Relaxed structures: Pnma CaTiO3(100) on R-3c LaAlO3(10-14)

1 cell of CaTiO3(100) on 1 of LaAlO3(10-14), with [001] along [1-210]; the film is strained by −0.2% and −0.8% in the plane and +0.4% along its normal. The learned potential PET-MAD placed the film on the substrate, for up to three pairs of terminations. DFT then relaxed up to 6 Å on each side of the interface, with the rest of the substrate held and the rest of the film rigid, and the same atoms of each slab alone.

The interface (14 Al, 14 Ca, 14 La, 84 O and 14 Ti atoms), relaxed in r2SCAN+rVV10:
140
Lattice="5.3496 0 0 0 7.5583 0 0 0 50.4" pbc="T T F"
O 4.331 3.742 6.683
O 4.316 7.544 6.727
O 2.484 1.871 7.591
La 5.268 5.641 7.648
La 5.292 1.87 7.684
O 2.603 5.635 7.651
Al 2.841 3.738 7.774
Al 2.821 7.549 7.796
O 1.307 3.794 8.949
O 1.249 7.492 8.873
O 3.935 3.668 9.2
O 3.873 0.053 9.267
O 0.126 1.863 10.409
La 2.646 1.879 10.434
Al 5.344 3.751 10.39
La 2.647 5.626 10.387
O 5.26 5.645 10.37
Al 0.007 7.535 10.389
O 1.434 7.44 11.631
O 4.011 3.67 11.744
O 1.331 3.849 11.733
O 4.123 0.06 11.851
La 0 1.868 13.065
O 2.524 1.868 13.065
Al 2.675 3.758 13.065
La 0 5.647 13.065
O 2.825 5.647 13.065
Al 2.675 7.537 13.065
O 4.087 3.655 14.324
O 1.262 7.434 14.324
O 3.937 0.089 14.474
O 1.413 3.868 14.474
O 0.15 1.875 15.734
La 2.675 1.875 15.734
Al 0 3.765 15.734
La 2.675 5.654 15.734
O 5.199 5.654 15.734
Al 0 7.544 15.734
O 3.937 3.662 16.994
O 1.413 7.441 16.994
O 4.087 0.096 17.144
O 1.262 3.875 17.144
La 0 1.882 18.404
O 2.524 1.882 18.404
Al 2.675 3.772 18.404
La 0 5.662 18.404
O 2.825 5.662 18.404
Al 2.675 7.551 18.404
O 4.085 3.659 19.666
O 1.295 7.44 19.705
O 3.971 0.113 19.776
O 1.408 3.89 19.816
O 0.176 1.888 21.078
La 2.679 1.886 21.069
Al 5.349 3.785 21.074
La 2.673 5.671 21.094
O 5.176 5.666 21.073
Al 5.335 7.55 21.073
O 3.937 3.64 22.332
O 4.002 0.141 22.403
O 1.327 7.419 22.43
O 1.262 3.923 22.501
La 0.005 1.888 23.678
O 2.908 5.67 23.718
O 2.438 1.893 23.753
Al 2.678 3.798 23.767
La 0 5.676 23.765
Al 2.686 7.546 23.767
O 4.082 0.233 25.004
O 4.118 3.561 24.962
O 1.443 4.006 25.217
O 1.407 7.343 25.177
Ca 2.695 1.898 26.217
O 4.936 5.674 26.386
O 0.372 1.895 26.502
Ti 5.323 3.795 26.481
Ti 5.311 7.557 26.483
Ca 2.596 5.681 26.553
O 3.796 0.354 27.645
O 3.787 3.445 27.63
O 1.114 4.09 28.016
O 1.125 7.257 28.004
Ca 5.282 1.898 28.962
O 3.084 5.676 29.039
Ti 2.669 0.002 29.176
Ti 2.668 3.788 29.173
O 2.227 1.897 29.294
Ca 0.043 5.676 29.41
O 4.21 0.313 30.333
O 4.21 3.481 30.33
O 1.536 4.104 30.754
O 1.536 7.247 30.752
Ca 2.706 1.897 31.672
O 4.927 5.676 31.802
Ti 5.336 0.009 31.904
Ti 5.336 3.785 31.904
O 0.396 1.897 32.006
Ca 2.617 5.676 32.135
O 3.779 0.307 33.051
O 3.78 3.487 33.052
O 1.105 4.085 33.49
O 1.104 7.268 33.492
Ca 5.292 1.897 34.407
O 3.071 5.676 34.536
Ti 2.661 0.007 34.639
Ti 2.662 3.787 34.638
O 2.252 1.897 34.741
Ca 0.031 5.676 34.87
O 4.219 0.306 35.786
O 4.218 3.488 35.787
O 1.544 4.085 36.225
O 1.543 7.268 36.226
Ca 2.706 1.897 37.141
O 4.927 5.676 37.271
Ti 5.336 0.009 37.373
Ti 5.336 3.785 37.373
O 0.396 1.897 37.475
Ca 2.617 5.676 37.604
O 3.779 0.307 38.52
O 3.78 3.487 38.521
O 1.101 4.103 38.962
O 1.101 7.248 38.963
Ca 5.247 1.897 39.816
O 3.062 5.677 40.034
Ti 2.581 3.794 40.132
Ti 2.581 7.555 40.133
O 2.273 1.898 40.195
Ca 0.021 5.675 40.356
O 4.295 0.259 41.197
O 4.296 3.535 41.198
O 1.601 4.004 41.71
O 1.602 7.35 41.709
Ca 2.538 1.9 42.662
Ti 5.079 0.077 42.835
Ti 5.079 3.718 42.836
Ca 2.553 5.678 43.032
O 5.345 5.678 42.982
O 0.329 1.898 43.149
O 3.586 0.091 43.754
O 3.588 3.705 43.756

The strained slab of Pnma CaTiO3(100) alone (14 Ca, 42 O and 14 Ti atoms), relaxed in r2SCAN+rVV10:
70
Lattice="5.3496 0 0 0 7.5583 0 0 0 32" pbc="T T F"
O 1.697 3.882 6.88
O 1.697 7.465 6.88
O 4.946 5.674 7.493
Ca 2.69 1.895 7.622
O 0.011 1.895 7.704
Ti 0.213 3.862 7.808
Ti 0.213 7.485 7.808
Ca 2.743 5.674 7.99
O 3.695 0.227 8.919
O 3.696 3.562 8.919
O 1.009 4.056 9.439
O 1.009 7.29 9.439
Ca 5.267 1.894 10.253
Ti 2.719 0.014 10.51
Ti 2.719 3.774 10.51
O 3.032 5.673 10.454
O 2.227 1.894 10.589
Ca 0.05 5.673 10.83
O 4.202 0.329 11.664
O 4.201 3.459 11.664
O 1.52 4.083 12.124
O 1.52 7.263 12.125
Ca 2.705 1.894 13.03
O 4.927 5.673 13.16
Ti 5.336 0.005 13.262
Ti 5.336 3.782 13.261
O 0.396 1.894 13.364
Ca 2.617 5.673 13.493
O 3.779 0.304 14.409
O 3.78 3.484 14.41
O 1.105 4.082 14.848
O 1.104 7.264 14.849
Ca 5.292 1.894 15.765
O 3.071 5.673 15.894
Ti 2.661 0.004 15.996
Ti 2.661 3.784 15.995
O 2.252 1.894 16.098
Ca 0.031 5.673 16.227
O 4.218 0.303 17.143
O 4.218 3.485 17.144
O 1.544 4.081 17.582
O 1.543 7.265 17.584
Ca 2.705 1.894 18.499
O 4.927 5.673 18.628
Ti 5.336 0.005 18.731
Ti 5.336 3.782 18.73
O 0.396 1.894 18.833
Ca 2.617 5.673 18.961
O 3.779 0.304 19.877
O 3.78 3.484 19.879
O 1.101 4.1 20.32
O 1.1 7.245 20.32
Ca 5.247 1.894 21.173
O 3.062 5.674 21.391
Ti 2.581 3.791 21.49
Ti 2.581 7.552 21.491
O 2.272 1.895 21.552
Ca 0.021 5.672 21.713
O 4.295 0.256 22.555
O 4.296 3.532 22.555
O 1.601 4.001 23.067
O 1.602 7.347 23.067
Ca 2.538 1.896 24.019
Ti 5.079 0.074 24.192
Ti 5.079 3.715 24.194
O 5.344 5.675 24.34
Ca 2.553 5.674 24.39
O 0.328 1.895 24.507
O 3.586 0.088 25.111
O 3.587 3.702 25.114

The interface (14 Al, 14 Ca, 14 La, 84 O and 14 Ti atoms), relaxed in r2SCAN+rVV10:
140
Lattice="5.3496 0 0 0 7.5583 0 0 0 50.4" pbc="T T F"
O 1.676 3.75 6.694
O 3.669 7.53 6.696
La 2.666 1.843 7.644
La 2.683 5.625 7.644
O 0.037 1.844 7.668
O 5.315 5.625 7.665
Al 0.211 3.741 7.785
Al 5.137 7.52 7.786
O 3.907 3.704 8.795
O 1.441 7.483 8.799
O 4.159 0.001 9.296
O 1.188 3.781 9.294
La 0.007 1.851 10.399
O 2.598 1.855 10.372
Al 2.676 3.744 10.377
O 2.753 5.633 10.372
La 5.341 5.63 10.399
Al 2.672 7.523 10.378
O 4.128 3.674 11.591
O 1.222 7.453 11.592
O 3.88 0.045 11.859
O 1.469 3.824 11.859
O 0.15 1.861 13.053
La 2.675 1.861 13.053
Al 0 3.75 13.053
La 2.675 5.64 13.053
O 5.199 5.64 13.053
Al 0 7.53 13.053
O 3.937 3.647 14.313
O 1.413 7.427 14.313
O 4.087 0.081 14.463
O 1.262 3.861 14.463
La 0 1.868 15.723
O 2.524 1.868 15.723
Al 2.675 3.758 15.723
La 0 5.647 15.723
O 2.825 5.647 15.723
Al 2.675 7.537 15.723
O 4.087 3.655 16.982
O 1.262 7.434 16.982
O 3.937 0.089 17.133
O 1.413 3.868 17.133
O 0.15 1.875 18.392
La 2.675 1.875 18.392
Al 0 3.765 18.392
La 2.675 5.654 18.392
O 5.199 5.654 18.392
Al 0 7.544 18.392
O 3.97 3.653 19.693
O 1.411 7.431 19.654
O 4.083 0.104 19.805
O 1.296 3.885 19.764
O 2.501 1.88 21.062
La 5.348 1.885 21.082
Al 2.66 3.763 21.061
La 0.004 5.658 21.058
O 2.851 5.66 21.066
Al 2.674 7.557 21.063
O 1.263 7.411 22.321
O 4.002 3.633 22.419
O 1.328 3.914 22.391
O 3.938 0.136 22.49
O 0.233 1.884 23.705
La 2.68 5.66 23.666
O 5.113 5.665 23.742
Al 0.004 0.012 23.756
La 2.675 1.889 23.754
Al 0.011 3.76 23.756
O 1.408 4.004 24.993
O 1.444 7.334 24.951
O 4.119 0.221 25.206
O 4.084 3.556 25.166
Ca 0.021 5.67 26.206
O 2.262 1.887 26.376
Ti 2.649 0.009 26.47
Ca 5.272 1.895 26.542
Ti 2.637 3.771 26.472
O 3.048 5.667 26.49
O 1.123 4.126 27.634
O 1.114 7.216 27.618
O 3.79 0.303 28.005
O 3.801 3.471 27.993
Ca 2.609 5.671 28.95
O 0.411 1.889 29.027
Ti 5.345 0.004 29.162
Ti 5.344 3.777 29.165
O 4.903 5.668 29.284
Ca 2.718 1.891 29.398
O 1.537 4.085 30.322
O 1.537 7.253 30.318
O 4.213 0.318 30.742
O 4.212 3.461 30.741
Ca 0.033 5.669 31.661
O 2.254 1.89 31.791
Ti 2.663 3.781 31.893
Ti 2.663 7.557 31.893
O 3.073 5.669 31.995
Ca 5.294 1.89 32.124
O 1.106 4.079 33.04
O 1.107 7.259 33.041
O 3.782 0.299 33.479
O 3.781 3.481 33.481
Ca 2.619 5.669 34.396
O 0.398 1.89 34.525
Ti 5.338 0.001 34.627
Ti 5.338 3.779 34.628
O 4.929 5.669 34.729
Ca 2.708 1.89 34.859
O 1.546 4.078 35.775
O 1.545 7.26 35.775
O 4.22 0.298 36.213
O 4.22 3.482 36.215
Ca 0.033 5.669 37.13
O 2.254 1.89 37.26
Ti 2.663 3.781 37.362
Ti 2.663 7.557 37.361
O 3.073 5.669 37.464
Ca 5.294 1.89 37.593
O 1.106 4.079 38.509
O 1.107 7.259 38.51
O 3.778 0.317 38.951
O 3.777 3.462 38.952
Ca 2.574 5.669 39.804
O 0.389 1.891 40.023
Ti 5.257 0.008 40.121
Ti 5.258 3.769 40.122
O 4.949 5.67 40.184
Ca 2.698 1.889 40.345
O 1.622 4.031 41.186
O 1.623 7.307 41.187
O 4.278 0.218 41.699
O 4.279 3.564 41.698
Ca 5.214 5.672 42.65
Ti 2.406 3.849 42.824
Ti 2.406 7.49 42.825
O 2.672 1.892 42.971
Ca 5.229 1.891 43.021
O 3.005 5.67 43.138
O 0.913 3.863 43.743
O 0.915 7.478 43.745

The interface (14 Al, 14 Ca, 14 La, 84 O and 14 Ti atoms), relaxed in r2SCAN+rVV10:
140
Lattice="5.3496 0 0 0 7.5583 0 0 0 50.4" pbc="T T F"
O 3.652 3.746 6.692
O 1.693 7.523 6.69
O 0.055 1.879 7.653
La 2.665 1.887 7.657
La 2.684 5.663 7.656
O 5.296 5.656 7.655
Al 5.129 3.759 7.777
Al 0.22 7.539 7.776
O 3.93 0.034 8.834
O 1.417 3.813 8.839
O 4.14 3.696 9.266
O 1.208 7.476 9.265
La 0.002 1.863 10.405
O 2.571 1.865 10.383
Al 2.689 3.753 10.389
O 2.78 5.645 10.381
La 5.347 5.641 10.406
Al 2.66 7.532 10.388
O 4.055 0.058 11.678
O 1.296 3.838 11.68
O 3.959 3.661 11.788
O 1.392 7.439 11.79
O 0.15 1.861 13.063
La 2.675 1.861 13.063
Al 0 3.75 13.063
La 2.675 5.64 13.063
O 5.199 5.64 13.063
Al 0 7.53 13.063
O 3.937 3.647 14.323
O 1.413 7.427 14.323
O 4.087 0.081 14.473
O 1.262 3.861 14.473
La 0 1.868 15.733
O 2.524 1.868 15.733
Al 2.675 3.758 15.733
La 0 5.647 15.733
O 2.825 5.647 15.733
Al 2.675 7.537 15.733
O 4.087 3.655 16.993
O 1.262 7.434 16.993
O 3.937 0.089 17.143
O 1.413 3.868 17.143
O 0.15 1.875 18.403
La 2.675 1.875 18.403
Al 0 3.765 18.403
La 2.675 5.654 18.403
O 5.199 5.654 18.403
Al 0 7.544 18.403
O 3.962 3.719 19.693
O 1.422 7.499 19.653
O 4.099 0.029 19.825
O 1.283 3.809 19.783
La 0.002 1.893 21.074
O 2.702 1.874 21.075
Al 2.662 3.774 21.068
La 0.002 5.664 21.087
O 2.656 5.655 21.071
Al 2.674 7.538 21.071
O 1.243 0.059 22.314
O 1.34 3.691 22.409
O 4.017 3.842 22.414
O 3.922 7.459 22.512
La 2.681 1.884 23.674
O 5.154 1.872 23.745
O 0.188 5.654 23.72
Al 0.011 3.78 23.764
La 2.671 5.65 23.752
Al 0.001 7.526 23.764
O 1.457 0.191 24.944
O 1.402 3.545 25.005
O 4.073 3.965 25.164
O 4.127 7.332 25.222
Ca 0.019 1.866 26.212
O 2.267 5.65 26.379
O 3.04 1.87 26.498
Ti 2.634 3.767 26.479
Ca 5.272 5.641 26.542
Ti 2.651 7.528 26.476
O 1.107 0.318 27.618
O 1.121 3.412 27.641
O 3.801 4.067 27.996
O 3.785 7.234 28.014
Ca 2.607 1.866 28.956
O 0.409 5.648 29.032
Ti 5.342 3.761 29.17
Ti 5.343 7.532 29.166
O 4.902 1.868 29.288
Ca 2.717 5.646 29.405
O 1.536 0.283 30.322
O 1.535 3.451 30.328
O 4.21 4.076 30.746
O 4.212 7.219 30.748
Ca 0.031 1.867 31.666
O 2.252 5.646 31.796
Ti 2.661 3.756 31.898
Ti 2.661 7.537 31.898
O 3.071 1.867 32
Ca 5.292 5.646 32.129
O 1.104 0.277 33.045
O 1.105 3.457 33.046
O 3.78 4.055 33.484
O 3.779 7.238 33.486
Ca 2.617 1.867 34.401
O 0.396 5.646 34.53
Ti 5.336 3.757 34.632
Ti 5.336 7.535 34.633
O 4.927 1.867 34.734
Ca 2.706 5.646 34.864
O 1.544 0.276 35.779
O 1.543 3.458 35.78
O 4.218 4.055 36.218
O 4.218 7.238 36.22
Ca 0.031 1.867 37.135
O 2.252 5.646 37.265
Ti 2.661 3.756 37.366
Ti 2.661 7.537 37.367
O 3.071 1.867 37.469
Ca 5.292 5.646 37.598
O 1.104 0.277 38.514
O 1.105 3.457 38.515
O 3.776 4.074 38.956
O 3.775 7.218 38.956
Ca 2.572 1.867 39.809
O 0.387 5.647 40.027
Ti 5.255 3.764 40.126
Ti 5.256 7.526 40.127
O 4.947 1.868 40.189
Ca 2.696 5.645 40.35
O 1.62 0.229 41.191
O 1.621 3.505 41.192
O 4.276 3.974 41.704
O 4.277 7.32 41.703
Ca 5.212 1.87 42.655
Ti 2.404 0.048 42.829
Ti 2.404 3.688 42.83
O 2.67 5.648 42.976
Ca 5.228 5.648 43.026
O 3.003 1.868 43.143
O 0.911 0.061 43.747
O 0.913 3.676 43.75
